Relaxed point defects in PbC2N2S2 (C2/c)

Each is one defect in a periodic cell, named by the atoms that it adds and removes. Nearby atoms may have rearranged, and its site needn't be the most stable one. Unless it was free, the lattice is the bulk crystal's, which may come from another functional.

C in place of one S atom (C17N16Pb8S15, charge -2), loosely relaxed in r2SCAN+rVV10:
56
Lattice="-0.3019 6.5355 8.0984 0.3019 6.5355 -8.0984 -9.6938 6.5355 -0.0459" pbc="T T T"
Pb -4.62 10.339 -6.011
Pb -8.929 14.323 -5.96
C -3.547 7.456 -4.884
C -8.316 10.652 -4.884
N -4.151 8.417 -4.493
N -8.916 11.561 -4.429
N -5.288 11.284 -3.648
N -0.375 8.054 -3.494
C -5.912 12.224 -3.286
C -1.035 8.986 -3.178
S -6.769 13.496 -2.774
S -1.901 3.635 -2.708
S -6.722 6.951 -2.687
S -1.929 10.255 -2.732
Pb 0.071 5.913 -2.053
Pb -4.733 9.188 -1.986
S -7.566 16.652 -1.475
S -2.793 6.899 -1.433
S -7.545 10.291 -1.373
S -2.748 13.454 -1.344
C -3.629 5.632 -0.877
C -8.42 9.024 -0.87
C -3.684 12.211 -0.883
C -8.459 15.428 -0.903
N -4.346 11.285 -0.561
N -4.222 4.686 -0.48
N -9.041 8.087 -0.5
N -9.085 14.499 -0.524
N -5.442 8.232 0.345
N -0.452 11.423 0.283
N -0.632 5.101 0.414
N -5.381 14.87 0.434
C -6.042 7.284 0.73
C -1.21 4.153 0.828
C -1.12 10.567 0.753
C -6.04 13.956 0.811
S -6.912 6.033 1.256
S -6.966 12.75 1.331
S -1.987 2.856 1.401
S -2.068 9.418 1.394
Pb -5.64 10.188 2.142
Pb -0.1 7.054 2.15
C -7.938 9.693 2.531
S -7.784 15.945 2.585
S -2.993 6.145 2.661
S -3.039 12.733 2.676
C -8.606 10.689 3.069
C -3.898 7.365 3.21
N -9.232 11.648 3.546
N -4.574 8.253 3.61
N -0.689 7.984 4.516
N -5.64 11.209 4.549
C -1.324 8.915 4.879
C -6.211 12.187 4.9
Pb -9.796 12.304 5.922
Pb -5 9.108 6.094

C in place of one S atom (C17N16Pb8S15, charge -1, atomic moments summing to 0.6 μB), relaxed in r2SCAN+rVV10:
56
Lattice="-0.3019 6.5355 8.0984 0.3019 6.5355 -8.0984 -9.6938 6.5355 -0.0459" pbc="T T T"
Pb -4.598 10.358 -6.036
Pb -9.01 14.181 -5.982
C -3.536 7.456 -4.882
C -8.331 10.662 -4.883
N -4.142 8.418 -4.502
N -8.924 11.582 -4.44
N -5.306 11.274 -3.642
N -0.323 8.068 -3.515
C -5.924 12.222 -3.291
C -0.99 8.996 -3.194
S -6.779 13.505 -2.795
S -1.907 3.647 -2.696
S -6.735 6.912 -2.723
S -1.904 10.246 -2.739
Pb 0.062 5.91 -2.04
Pb -4.75 9.161 -2.045
S -7.612 16.652 -1.473
S -2.793 6.914 -1.429
S -7.589 10.239 -1.366
S -2.738 13.447 -1.338
C -3.633 5.643 -0.883
C -8.449 8.967 -0.863
C -3.652 12.184 -0.874
C -8.492 15.438 -0.871
N -4.312 11.258 -0.552
N -4.227 4.696 -0.49
N -9.064 8.021 -0.493
N -9.125 14.521 -0.468
N -5.446 8.25 0.347
N -0.469 11.488 0.336
N -0.624 5.129 0.433
N -5.368 14.861 0.436
C -6.047 7.302 0.73
C -1.194 4.172 0.836
C -1.115 10.607 0.79
C -6.025 13.947 0.815
S -6.908 6.042 1.255
S -1.969 2.866 1.397
S -2.034 9.434 1.428
S -6.96 12.752 1.354
Pb -0.12 7.222 2.074
Pb -5.51 10.218 2.103
C -7.889 9.603 2.497
S -7.794 15.948 2.6
S -2.98 6.175 2.664
S -3.018 12.729 2.694
C -8.578 10.627 3.032
C -3.898 7.392 3.197
N -9.187 11.568 3.484
N -4.571 8.29 3.585
N -0.692 7.996 4.524
N -5.677 11.155 4.52
C -1.327 8.929 4.888
C -6.237 12.141 4.873
Pb -5.016 9.125 6.096
Pb -9.888 12.395 6.107

Pb in place of one N atom (C16N15Pb9S16, charge +1, atomic moments summing to 1.1 μB), loosely relaxed in r2SCAN+rVV10:
56
Lattice="-0.3019 6.5355 8.0984 0.3019 6.5355 -8.0984 -9.6938 6.5355 -0.0459" pbc="T T T"
Pb -4.561 10.558 -6.15
Pb -9.336 13.803 -6.123
S -7.279 9.479 -5.12
C -3.614 7.57 -5.042
C -8.13 10.822 -4.781
N -4.214 8.499 -4.611
N -8.73 11.809 -4.525
N -0.416 8.059 -3.69
N -5.189 11.476 -3.6
C -1.059 9.001 -3.377
C -5.831 12.402 -3.224
S -1.952 10.268 -2.886
S -6.711 13.655 -2.693
S -1.682 3.435 -2.466
Pb -5.067 9.295 -2.285
S -2.891 6.523 -2.165
Pb -9.507 12.63 -1.925
S -7.605 10.262 -1.362
S -2.722 13.336 -1.331
C -3.671 5.528 -1.147
C -8.418 8.937 -0.899
C -3.575 12.061 -0.838
S -8.516 15.843 -0.815
N -9.007 7.97 -0.554
N -4.26 4.725 -0.511
N -4.159 11.087 -0.485
C -9.586 14.663 -0.423
Pb -2.227 8.625 -0.288
N -5.38 8.3 0.342
N -5.406 15.071 0.449
N -0.517 5.166 0.513
C -6.017 7.341 0.632
N -0.545 11.74 0.566
C -5.989 14.081 0.736
C -1.138 4.204 0.829
S -6.915 6.053 1.035
S -6.815 12.733 1.098
S -1.997 2.907 1.261
C -1.035 10.928 1.272
Pb -4.934 10.482 2.013
Pb -9.432 13.741 2.013
S -2.822 6.478 2.097
S -1.721 9.863 2.283
S -7.693 9.441 2.385
S -3.069 12.876 2.458
C -3.692 7.523 2.98
C -8.55 10.588 3.151
N -4.321 8.332 3.573
N -9.181 11.443 3.67
N -5.642 11.067 4.463
N -0.693 7.688 4.653
C -6.238 12.031 4.818
C -1.237 8.658 5.073
S -7.058 13.334 5.302
Pb -4.834 9.054 6.036
Pb -9.758 12.296 6.091

Pb in place of one N atom (C16N15Pb9S16, charge +3), loosely relaxed in r2SCAN+rVV10:
56
Lattice="-0.3019 6.5355 8.0984 0.3019 6.5355 -8.0984 -9.6938 6.5355 -0.0459" pbc="T T T"
Pb -4.533 10.622 -6.175
Pb 0.187 7.341 -6.073
S -7.278 9.591 -5.323
C -3.538 7.649 -5.121
C -8.174 10.851 -4.864
N -4.083 8.603 -4.67
N -8.825 11.788 -4.533
N -0.412 8.003 -3.62
N -5.169 11.431 -3.623
C -5.811 12.359 -3.258
C -1.059 8.834 -3.081
S -6.713 13.609 -2.756
S -1.709 3.633 -2.602
Pb -4.895 9.247 -2.353
S -3.136 6.525 -2.342
S -1.922 9.924 -2.235
Pb -9.401 12.358 -2.2
S -2.705 13.402 -1.352
C -3.886 5.533 -1.303
S -7.607 10.203 -1.289
C -8.478 8.902 -0.889
C -3.559 12.109 -0.867
N -4.42 4.752 -0.594
N -9.097 7.946 -0.56
C -9.163 14.873 -0.564
S -8.15 15.997 -0.637
N -4.168 11.154 -0.517
Pb -2.23 7.723 0.116
N -0.752 5.444 0.426
N -4.875 8.203 0.361
N -5.458 15.043 0.427
N -0.439 11.694 0.53
C -1.258 4.406 0.727
C -5.7 7.399 0.685
C -6.021 14.035 0.697
S -6.866 12.683 0.978
S -2.003 3.033 1.134
S -6.802 6.32 1.149
C -1.039 10.869 1.127
Pb -4.901 10.507 1.961
S -1.807 9.81 2.083
S -7.757 9.382 2.448
S -3.073 12.911 2.363
Pb -9.281 13.602 2.507
S -2.771 6.246 2.739
C -8.662 10.551 3.101
C -3.688 7.479 3.257
N -4.339 8.408 3.597
N -9.328 11.409 3.586
N -5.831 11.053 4.445
C -6.419 12.062 4.65
N -0.627 7.88 4.681
S -7.207 13.456 4.931
C -1.206 8.859 5.025
Pb -4.878 9.074 6.01
Pb -0.235 5.893 6.227

Pb in place of one N atom (C16N15Pb9S16, charge -1), loosely relaxed in r2SCAN+rVV10:
56
Lattice="-0.3019 6.5355 8.0984 0.3019 6.5355 -8.0984 -9.6938 6.5355 -0.0459" pbc="T T T"
Pb -9.445 13.834 -6.179
Pb -4.643 10.509 -6.05
S -7.439 9.509 -5.422
C -3.661 7.58 -5.005
C -8.194 10.855 -4.925
N -8.729 11.854 -4.586
N -4.252 8.486 -4.518
N -0.562 8.097 -3.784
N -5.21 11.301 -3.562
C -1.14 9.102 -3.537
C -5.823 12.251 -3.21
S -1.946 10.448 -3.147
S -6.721 6.891 -2.791
S -6.666 13.543 -2.708
S -1.765 3.406 -2.435
S -2.837 6.46 -2.108
Pb -4.615 9.176 -1.957
Pb -9.353 12.717 -1.963
S -7.486 10.104 -1.509
S -2.807 13.375 -1.378
S -8.111 16.13 -1.21
C -3.67 5.503 -1.101
C -9.304 14.963 -1.034
C -8.359 8.889 -0.905
C -3.626 12.113 -0.817
N -4.307 4.734 -0.462
N -8.999 7.979 -0.49
N -4.197 11.15 -0.411
Pb -1.743 8.483 -0.157
N -5.297 8.302 0.435
N -0.586 11.727 0.526
N -5.41 14.967 0.47
N -0.434 5.115 0.578
C -5.959 7.358 0.719
C -6.05 14.005 0.741
C -1.121 4.183 0.837
S -6.887 6.097 1.118
S -6.947 12.711 1.1
S -2.057 2.907 1.185
C -1.148 10.976 1.255
Pb -4.923 10.466 2.052
Pb -9.612 13.684 2.105
S -1.878 10.036 2.35
S -3.134 12.912 2.427
S -2.947 6.254 2.507
S -7.689 9.339 2.488
C -3.783 7.477 3.139
C -8.524 10.526 3.21
N -4.398 8.392 3.581
N -9.128 11.416 3.699
N -5.671 11.125 4.467
N -0.741 7.721 4.6
C -6.244 12.104 4.823
C -1.302 8.667 5.051
Pb -5.071 9.119 6.121
Pb -9.69 12.183 6.153

Pb in place of one N atom (C16N15Pb9S16, charge -3), loosely relaxed in r2SCAN+rVV10:
56
Lattice="-0.3019 6.5355 8.0984 0.3019 6.5355 -8.0984 -9.6938 6.5355 -0.0459" pbc="T T T"
Pb 0.194 7.129 -6.14
Pb -4.627 10.493 -6.121
S -7.421 9.5 -5.427
C -3.655 7.602 -5.035
C -8.177 10.83 -4.903
N -4.254 8.499 -4.538
N -8.709 11.821 -4.536
N -0.625 8.076 -3.777
N -5.19 11.26 -3.591
C -1.19 9.089 -3.549
C -5.799 12.21 -3.229
S -1.959 10.451 -3.124
S -6.74 6.917 -2.83
S -6.654 13.48 -2.718
S -1.812 3.412 -2.407
S -3.014 6.473 -2.12
Pb -4.627 9.116 -1.988
Pb -9.379 12.935 -1.781
S -7.514 10.085 -1.508
S -2.91 13.366 -1.43
S -7.871 16.289 -1.24
C -3.819 5.506 -1.136
C -8.362 8.858 -0.894
C -8.962 15.011 -0.926
C -3.683 12.097 -0.84
N -4.415 4.713 -0.476
N -8.98 7.938 -0.474
N -4.248 11.133 -0.424
Pb -1.45 8.715 -0.254
N -5.237 8.257 0.407
N -0.578 11.827 0.5
N -5.423 14.911 0.471
N -0.47 5.099 0.655
C -5.927 7.353 0.743
C -1.154 10.745 0.788
C -6.065 13.972 0.815
C -1.167 4.164 0.859
S -2.109 2.87 1.145
S -6.87 6.129 1.213
S -6.913 12.705 1.325
Pb -4.665 10.38 2.087
Pb -9.686 13.783 2.17
S -2.93 6.232 2.449
S -1.826 10.199 2.358
S -3.11 12.93 2.427
S -7.644 9.347 2.542
C -3.796 7.406 3.14
C -8.516 10.57 3.146
N -4.435 8.288 3.609
N -9.151 11.472 3.576
N -5.674 11.155 4.445
N -0.754 7.744 4.638
C -6.251 12.135 4.785
C -1.332 8.688 5.076
Pb -5.293 9.185 6.162
Pb -9.722 12.127 6.31

Pb in place of one N atom (C16N15Pb9S16, charge +2, atomic moments summing to 0.5 μB), loosely relaxed in r2SCAN+rVV10:
56
Lattice="-0.3019 6.5355 8.0984 0.3019 6.5355 -8.0984 -9.6938 6.5355 -0.0459" pbc="T T T"
Pb -4.547 10.631 -6.17
Pb 0.219 7.304 -6.087
S -7.303 9.576 -5.318
C -3.541 7.643 -5.115
C -8.175 10.867 -4.889
N -4.096 8.588 -4.657
N -8.797 11.83 -4.586
N -0.46 8.029 -3.692
N -5.141 11.371 -3.631
C -5.781 12.293 -3.25
C -1.094 8.88 -3.171
S -6.657 13.542 -2.703
S -1.727 3.562 -2.541
S -1.943 10 -2.351
S -3.066 6.545 -2.307
Pb -4.905 9.208 -2.305
Pb -9.328 12.448 -2.116
S -2.71 13.382 -1.358
C -3.823 5.565 -1.26
S -7.58 10.217 -1.26
S -8.189 15.91 -0.953
C -8.45 8.91 -0.87
C -3.563 12.098 -0.856
C -9.189 14.716 -0.751
N -4.378 4.775 -0.577
N -9.065 7.948 -0.554
N -4.161 11.136 -0.504
Pb -1.976 7.899 0.014
N -0.735 5.473 0.397
N -5.106 8.28 0.364
N -5.427 15.038 0.444
N -0.502 11.679 0.545
C -1.245 4.446 0.724
C -5.854 7.409 0.682
C -6.016 14.051 0.731
S -6.866 6.23 1.132
S -6.867 12.711 1.061
S -1.976 3.081 1.175
C -1.075 10.859 1.175
Pb -4.918 10.455 1.931
S -1.844 9.829 2.163
S -3.07 12.917 2.356
S -7.756 9.373 2.509
Pb -9.318 13.649 2.537
S -2.792 6.265 2.687
C -8.656 10.558 3.136
C -3.709 7.484 3.225
N -4.376 8.396 3.583
N -9.313 11.432 3.604
N -5.792 11.08 4.454
N -0.63 7.832 4.714
C -6.385 12.078 4.687
S -7.191 13.455 4.999
C -1.227 8.802 5.066
Pb -4.921 9.086 6.02
Pb -9.859 12.383 6.238

Pb in place of one N atom (C16N15Pb9S16, charge -2, atomic moments summing to 0.5 μB), loosely relaxed in r2SCAN+rVV10:
56
Lattice="-0.3019 6.5355 8.0984 0.3019 6.5355 -8.0984 -9.6938 6.5355 -0.0459" pbc="T T T"
Pb -9.394 13.841 -6.195
Pb -4.61 10.533 -6.096
S -7.313 9.459 -5.203
C -3.572 7.596 -5.021
C -8.117 10.838 -4.9
N -8.678 11.85 -4.664
N -4.157 8.516 -4.552
N -0.528 8.132 -3.783
N -5.2 11.37 -3.586
C -1.105 9.127 -3.5
C -5.831 12.297 -3.198
S -1.917 10.476 -3.119
S -6.724 6.832 -2.782
S -6.661 13.576 -2.657
S -1.813 3.402 -2.419
S -2.961 6.456 -2.205
Pb -4.802 9.229 -2.035
Pb -9.492 12.876 -1.879
S -7.595 10.194 -1.518
S -2.82 13.371 -1.348
S -8.259 16.039 -1.201
C -3.705 5.517 -1.13
C -8.399 8.927 -0.911
C -3.689 12.13 -0.82
N -4.281 4.734 -0.454
N -9.003 8.003 -0.483
C -9.392 14.819 -0.533
N -4.287 11.172 -0.446
Pb -2.023 8.503 -0.278
N -0.523 5.191 0.44
N -5.379 8.291 0.37
N -5.339 14.956 0.48
N -0.651 11.733 0.565
C -6.014 7.328 0.65
C -1.142 4.242 0.786
C -5.938 13.987 0.808
S -6.915 6.045 1.036
S -2.018 2.965 1.254
C -1.133 10.91 1.274
S -6.773 12.688 1.284
Pb -9.47 13.934 1.704
Pb -4.882 10.389 2.086
S -7.631 9.381 2.347
S -1.757 9.924 2.389
S -3.059 12.902 2.441
S -2.971 6.257 2.483
C -3.829 7.433 3.144
C -8.464 10.516 3.159
N -4.441 8.347 3.603
N -9.061 11.36 3.722
N -5.636 11.109 4.437
N -0.738 7.705 4.673
C -6.22 12.075 4.808
C -1.325 8.636 5.103
Pb -4.976 9.11 6.095
Pb -9.63 11.982 6.153

Pb in place of one N atom (C16N15Pb9S16, charge -4, atomic moments summing to 0.5 μB), loosely relaxed in r2SCAN+rVV10:
56
Lattice="-0.3019 6.5355 8.0984 0.3019 6.5355 -8.0984 -9.6938 6.5355 -0.0459" pbc="T T T"
Pb -9.461 13.633 -6.244
Pb -4.535 10.544 -6.089
S -7.264 9.429 -5.23
C -3.505 7.641 -5.021
C -8.068 10.797 -4.903
N -8.632 11.801 -4.646
N -4.056 8.572 -4.532
N -0.6 8.145 -3.696
N -5.121 11.335 -3.605
C -1.094 9.194 -3.467
C -5.802 12.21 -3.188
S -1.829 10.606 -3.143
S -6.658 6.937 -2.803
S -6.731 13.387 -2.59
S -1.894 3.315 -2.453
S -3.004 6.386 -2.193
Pb -4.603 9.189 -1.979
Pb -9.547 12.861 -1.863
S -7.625 10.17 -1.449
S -3.008 13.438 -1.338
C -3.762 5.439 -1.152
S -8.117 16.045 -1.24
C -8.437 8.907 -0.87
C -3.768 12.141 -0.792
C -9.165 14.761 -0.562
N -4.36 4.67 -0.468
N -9.034 7.967 -0.461
N -4.318 11.154 -0.406
Pb -1.826 8.766 -0.278
N -5.313 8.255 0.347
N -0.602 11.835 0.426
N -0.563 5.232 0.456
N -5.381 14.946 0.536
C -5.973 7.316 0.646
C -1.201 10.76 0.689
C -1.174 4.276 0.794
C -5.971 13.981 0.903
S -6.889 6.055 1.065
S -2.027 2.987 1.261
S -6.771 12.699 1.448
Pb -9.539 14.041 1.741
Pb -4.675 10.341 2.138
S -1.714 10.173 2.335
S -2.97 6.295 2.426
S -7.564 9.308 2.456
S -3.039 12.91 2.458
C -3.884 7.414 3.129
C -8.43 10.523 3.098
N -4.538 8.28 3.614
N -9.038 11.426 3.552
N -5.692 11.136 4.436
N -0.759 7.628 4.728
C -6.234 12.131 4.793
C -1.371 8.567 5.113
Pb -5.496 9.17 6.195
Pb -9.612 12.078 6.253

Pb in place of one S atom (C16N16Pb9S15, charge -2), loosely relaxed in r2SCAN+rVV10:
56
Lattice="-0.3019 6.5355 8.0984 0.3019 6.5355 -8.0984 -9.6938 6.5355 -0.0459" pbc="T T T"
Pb -4.607 10.379 -6.228
Pb -9.456 13.791 -6.109
C -3.528 7.448 -4.97
C -8.306 10.737 -4.935
N -4.129 8.405 -4.58
N -8.882 11.704 -4.559
N -5.253 11.183 -3.741
N -0.561 7.92 -3.618
C -1.136 8.868 -3.199
C -5.843 12.012 -3.131
S -1.909 3.682 -2.686
S -6.793 6.972 -2.689
S -1.929 10.134 -2.592
Pb -4.719 9.108 -2.153
S -6.63 13.078 -2.22
Pb 0.047 5.888 -2.072
S -2.749 6.901 -1.442
S -2.828 13.568 -1.363
S -7.619 10.191 -1.23
S -7.672 16.887 -1.148
C -3.599 12.204 -0.951
C -3.631 5.654 -0.891
C -8.488 15.524 -0.859
C -8.492 8.895 -0.833
N -4.189 11.22 -0.656
N -9.078 14.525 -0.606
N -4.271 4.736 -0.512
N -9.141 7.946 -0.541
N -5.234 8.205 0.297
N -0.534 11.563 0.344
N -0.561 5.133 0.412
N -5.492 14.88 0.438
C -5.898 7.308 0.7
C -1.158 4.199 0.832
C -1.15 10.649 0.783
C -6.105 13.959 0.862
S -6.82 6.103 1.253
S -1.985 2.941 1.417
S -2.042 9.469 1.425
S -6.967 12.72 1.453
Pb -5.212 10.36 1.894
Pb -0.135 7.252 2.009
S -3.033 12.715 2.577
S -7.796 15.978 2.643
S -2.883 6.078 2.761
C -3.705 7.404 3.177
Pb -7.555 8.927 3.211
C -8.791 10.831 3.432
N -4.28 8.395 3.479
N -9.418 11.825 3.549
N -5.5 11.44 4.397
N -0.665 8.089 4.463
C -6.162 12.327 4.825
C -1.304 9.013 4.852
Pb -5.502 9.192 5.615
Pb -0.396 5.991 6.091

Pb in place of one S atom (C16N16Pb9S15, charge -1, atomic moments summing to 0.5 μB), relaxed in r2SCAN+rVV10:
56
Lattice="-0.3019 6.5355 8.0984 0.3019 6.5355 -8.0984 -9.6938 6.5355 -0.0459" pbc="T T T"
Pb -4.605 10.391 -6.183
Pb 0.181 7.219 -6.086
C -3.559 7.418 -4.939
C -8.323 10.748 -4.948
N -4.153 8.379 -4.562
N -8.906 11.712 -4.574
N -5.249 11.191 -3.707
N -0.522 7.951 -3.617
C -1.121 8.892 -3.214
C -5.846 12.055 -3.158
S -1.906 3.675 -2.666
S -6.79 6.957 -2.694
S -1.943 10.157 -2.644
S -6.644 13.183 -2.326
Pb 0.034 5.884 -2.061
Pb -4.745 9.125 -2.107
S -2.769 6.908 -1.412
S -2.826 13.534 -1.327
S -7.674 16.815 -1.339
S -7.621 10.212 -1.231
C -3.636 5.641 -0.899
C -3.646 12.207 -0.88
C -8.505 15.499 -0.913
C -8.5 8.915 -0.84
N -4.257 11.244 -0.557
N -9.105 14.525 -0.594
N -4.258 4.699 -0.54
N -9.142 7.961 -0.548
N -0.515 11.537 0.326
N -0.578 5.137 0.407
N -5.285 8.247 0.36
N -5.47 14.902 0.39
C -5.927 7.313 0.71
C -1.162 10.639 0.749
C -1.176 4.201 0.824
C -6.079 13.983 0.827
S -6.838 6.07 1.195
S -2.004 2.943 1.406
S -2.074 9.457 1.365
S -6.942 12.761 1.444
Pb -0.137 7.263 1.975
Pb -5.056 10.402 1.982
S -3.041 12.683 2.626
S -7.804 15.992 2.632
S -2.897 6.089 2.739
C -3.696 7.413 3.19
Pb -7.526 8.855 3.278
C -8.802 10.807 3.372
N -4.252 8.409 3.521
N -9.416 11.803 3.494
N -5.488 11.405 4.447
N -0.69 8.074 4.451
C -6.156 12.3 4.849
C -1.322 8.994 4.854
Pb -5.252 9.217 5.794
Pb -0.361 5.979 6.085
